Relaxed structures from a DFT study of these cases:
- tetrakis(dimethylamido)hafnium adsorbed on a full inhibitor layer of hexanethiol (bound by HexSH → C6H13S* + ½ H2; 5.7 per nm²) on bare Ru(0001)
- the reaction Hf(NMe2)4 → C8H23HfN4* + H* (by C-H scission; Hf(NMe2)4 = tetrakis(dimethylamido)hafnium) at a full inhibitor layer of hexanethiol (bound by HexSH → C6H13S* + ½ H2; 5.7 per nm²) on bare Ru(0001)
- the reaction [C6H13S]* + Hf(NMe2)4 → NMe2* + [C6H13S]Hf(NMe2)3 (Hf(NMe2)4 = tetrakis(dimethylamido)hafnium) at a full inhibitor layer of hexanethiol (bound by HexSH → C6H13S* + ½ H2; 5.7 per nm²) on bare Ru(0001)
- the reaction Hf(NMe2)4 → Hf(NMe2)3* + NMe2* (Hf(NMe2)4 = tetrakis(dimethylamido)hafnium) at a full inhibitor layer of hexanethiol (bound by HexSH → C6H13S* + ½ H2; 5.7 per nm²) on bare Ru(0001)
- tetrakis(dimethylamido)hafnium adsorbed on a full inhibitor layer of hexanethiol (bound by HexSH → C6H13S* + ½ H2; 5.7 per nm²), less one molecule per cell, on bare Ru(0001)
- the reaction Hf(NMe2)4 → C8H23HfN4* + H* (by C-H scission; Hf(NMe2)4 = tetrakis(dimethylamido)hafnium) at a full inhibitor layer of hexanethiol (bound by HexSH → C6H13S* + ½ H2; 5.7 per nm²), less one molecule per cell, on bare Ru(0001)
- the reaction [C6H13S]* + Hf(NMe2)4 → NMe2* + [C6H13S]Hf(NMe2)3 (Hf(NMe2)4 = tetrakis(dimethylamido)hafnium) at a full inhibitor layer of hexanethiol (bound by HexSH → C6H13S* + ½ H2; 5.7 per nm²), less one molecule per cell, on bare Ru(0001)
- the reaction Hf(NMe2)4 → Hf(NMe2)3* + NMe2* (Hf(NMe2)4 = tetrakis(dimethylamido)hafnium) at a full inhibitor layer of hexanethiol (bound by HexSH → C6H13S* + ½ H2; 5.7 per nm²), less one molecule per cell, on bare Ru(0001)

They can include metastable forms and reference structures, such as a clean host or a free molecule. Learned potentials proposed many of the starting structures, and made any amorphous part.

A slab (C48H104Ru100S8), relaxed in r2SCAN+rVV10 with the first 50 atoms held:
260
Lattice="13.485 0 0 -6.7425 11.6784 0 0 0 30" pbc="T T F"
Ru 0 1.557 6
Ru 2.697 1.557 6
Ru 5.394 1.557 6
Ru 8.091 1.557 6
Ru 10.788 1.557 6
Ru -1.349 3.893 6
Ru 1.348 3.893 6
Ru 4.045 3.893 6
Ru 6.742 3.893 6
Ru 9.439 3.893 6
Ru -2.697 6.229 6
Ru 0 6.229 6
Ru 2.697 6.229 6
Ru 5.394 6.229 6
Ru 8.091 6.229 6
Ru -4.046 8.564 6
Ru -1.349 8.564 6
Ru 1.348 8.564 6
Ru 4.045 8.564 6
Ru 6.742 8.564 6
Ru -5.394 10.9 6
Ru -2.697 10.9 6
Ru 0 10.9 6
Ru 2.697 10.9 6
Ru 5.394 10.9 6
Ru 1.348 0.779 8.126
Ru 4.045 0.779 8.126
Ru 6.742 0.779 8.126
Ru 9.439 0.779 8.126
Ru 12.136 0.779 8.126
Ru 0 3.114 8.126
Ru 2.697 3.114 8.126
Ru 5.394 3.114 8.126
Ru 8.091 3.114 8.126
Ru 10.788 3.114 8.126
Ru -1.349 5.45 8.126
Ru 1.348 5.45 8.126
Ru 4.045 5.45 8.126
Ru 6.742 5.45 8.126
Ru 9.439 5.45 8.126
Ru -2.697 7.786 8.126
Ru 0 7.786 8.126
Ru 2.697 7.786 8.126
Ru 5.394 7.786 8.126
Ru 8.091 7.786 8.126
Ru -4.046 10.121 8.126
Ru -1.349 10.121 8.126
Ru 1.348 10.121 8.126
Ru 4.045 10.121 8.126
Ru 6.742 10.121 8.126
Ru 0.002 1.565 10.244
Ru 8.09 1.553 10.226
Ru 4.041 3.889 10.237
Ru -2.708 6.229 10.222
Ru 0.004 6.218 10.24
Ru 2.698 6.227 10.249
Ru 5.394 6.237 10.236
Ru 1.347 8.56 10.233
Ru 4.038 8.56 10.243
Ru -5.393 10.907 10.233
Ru -2.699 10.897 10.244
Ru 0.009 10.902 10.248
Ru 2.693 10.906 10.238
Ru 5.405 10.895 10.248
Ru 2.691 1.557 10.25
Ru 5.395 1.561 10.258
Ru 10.784 1.555 10.254
Ru -1.356 3.891 10.264
Ru 1.346 3.885 10.251
Ru 6.739 3.894 10.258
Ru 9.433 3.911 10.258
Ru 8.127 6.206 10.289
Ru -4.043 8.556 10.253
Ru -1.351 8.557 10.266
Ru 6.737 8.566 10.251
Ru 9.459 0.739 12.303
Ru 1.34 0.821 12.329
Ru 4.091 0.761 12.304
Ru 6.744 0.784 12.325
Ru 12.118 0.822 12.322
Ru 0.007 3.122 12.297
Ru 2.669 3.116 12.347
Ru 5.405 3.116 12.325
Ru 8.07 3.079 12.302
Ru 10.827 3.096 12.309
Ru -1.282 5.424 12.322
Ru 1.318 5.411 12.281
Ru 4.031 5.438 12.298
Ru 6.718 5.459 12.313
Ru -2.694 7.832 12.326
Ru 0.014 7.77 12.312
Ru 2.735 7.759 12.325
Ru 5.414 7.761 12.298
Ru 8.055 7.794 12.321
Ru -4.045 10.115 12.315
Ru -1.376 10.111 12.313
Ru 1.356 10.099 12.303
Ru 4.046 10.115 12.305
Ru 6.747 10.12 12.311
Ru 9.433 5.392 12.582
S -2.486 6.344 14.013
S 1.334 8.577 14.03
S -5.387 10.931 14.008
S 10.813 0.008 14.087
S 5.427 0.104 14.118
S 3.914 3.996 14.099
S 6.719 7.091 14.139
S 9.067 3.75 14.218
H -1.756 3.901 15.411
H 7.022 4.187 15.426
H -0.336 4.91 15.39
H 4.799 7.896 15.377
H 2.252 4.978 15.513
H 6.171 9.004 15.475
H 9.063 0.491 15.645
H 5.543 1.968 15.593
H 3.802 5.83 15.638
C 5.874 7.956 15.566
C 10.152 0.58 15.712
C 5.122 0.968 15.728
H 10.398 1.645 15.748
C 8.075 4.316 15.687
C 3.33 4.845 15.65
H -0.076 9.372 15.742
H 4.037 1.066 15.813
H 8.268 5.388 15.774
C -2.15 5.968 15.8
C 0.99 9.126 15.752
H -3.33 9.863 15.812
C -5.18 10.938 15.844
C -1.275 4.737 15.931
H -4.742 8.842 15.886
H 1.553 10.055 15.87
H 1.997 0.23 16.096
H -1.665 6.869 16.187
H -3.118 5.852 16.293
C -4.317 9.772 16.283
H -6.189 10.893 16.267
H 0.805 7.192 16.694
H 6.8 0.137 16.785
H 2.411 7.901 16.801
C 1.341 8.138 16.845
H 3.717 10.437 16.818
C 5.716 0.242 16.916
H -0.745 2.258 16.917
H 8.134 2.528 16.889
H 3.195 3.086 16.876
H 0.749 3.163 16.908
C 8.475 3.569 16.945
H 4.752 3.894 16.938
C 3.67 4.074 16.906
H 5.96 6.286 16.91
C 6.271 7.338 16.889
C 3.979 11.5 16.893
H 5.074 11.551 16.869
H 9.569 3.528 17.011
H 7.365 7.332 16.975
H -1.432 10.903 16.967
C -0.988 4.345 17.376
C -0.196 3.044 17.454
H -3.867 7.554 17.819
H -2.39 8.488 17.752
C -4.18 9.677 17.801
H -1.931 4.23 17.93
H -0.437 5.147 17.886
H 4.585 8.075 18.021
H 2.155 4.981 18.142
C 5.681 8.069 18.09
H 5.987 9.123 18.065
H 9.104 0.412 18.185
C 10.203 0.404 18.204
C 5.417 0.971 18.222
H 5.871 1.97 18.198
C 7.931 4.234 18.205
H 6.834 4.269 18.164
C 3.241 4.82 18.164
H 8.259 5.282 18.227
H 3.693 5.821 18.16
C -3.381 8.452 18.223
C 0.988 8.748 18.2
H -0.093 8.94 18.236
H -3.702 10.586 18.191
H 4.335 1.136 18.302
H 10.505 1.457 18.271
H -5.176 9.637 18.262
H 1.463 9.736 18.274
H 0.343 0.477 18.429
H 1.841 1.398 18.407
C 0.884 1.287 18.926
C 0.089 2.584 18.878
H 6.987 0.084 19.405
H -0.862 2.455 19.412
H 0.633 3.373 19.412
C 3.628 4.099 19.448
H 5.775 6.394 19.438
H 0.909 6.936 19.374
C 6.111 7.439 19.408
H 7.208 7.398 19.444
H 2.469 7.732 19.389
C 1.388 7.923 19.413
H 3.617 10.29 19.389
C 3.934 11.34 19.445
C 5.899 0.221 19.456
H 8.035 2.5 19.483
H 3.168 3.103 19.464
C 8.371 3.546 19.49
H 9.468 3.507 19.522
H 4.712 3.926 19.454
H -1.271 10.888 19.455
H 5.031 11.323 19.466
H -1.493 6.976 19.614
H -3.032 6.127 19.732
C -3.216 8.288 19.728
H 1.095 0.97 19.95
C -2.48 7.003 20.085
H -2.678 9.154 20.133
H -4.204 8.297 20.205
H 4.501 8.235 20.584
C 5.595 8.176 20.635
H 5.949 9.213 20.606
H 9.057 0.324 20.688
C 10.153 0.285 20.732
C 7.855 4.24 20.743
H 6.759 4.277 20.707
C 3.231 4.861 20.704
H 2.15 5.041 20.69
H 8.187 5.285 20.738
H 3.697 5.853 20.681
C 1.02 8.626 20.715
H -0.06 8.814 20.724
H 1.494 9.615 20.726
C 5.531 0.924 20.756
H 4.444 1.062 20.792
H 10.483 1.329 20.784
H 5.96 1.933 20.753
H -2.339 6.898 21.163
C 6.015 7.523 21.944
H 7.079 0.031 21.991
C 5.994 0.17 21.995
H 3.126 3.165 22.05
C 8.308 3.562 22.029
H 4.695 3.964 22.032
C 3.617 4.139 21.987
H 5.647 6.496 22.007
H 0.913 6.884 22.003
H 7.105 7.485 22.029
H 2.492 7.663 21.989
C 1.416 7.853 21.965
H 3.499 10.185 21.974
H -1.203 10.855 22.042
C 3.848 11.222 21.987
H 7.973 2.522 22.063
H 9.398 3.558 22.103
H 4.937 11.199 22.069
H 5.632 8.071 22.807
H 10.197 0.016 22.89
H 5.73 0.702 22.912
H 7.915 4.07 22.912
H 3.335 4.714 22.872
H 1.154 8.402 22.871
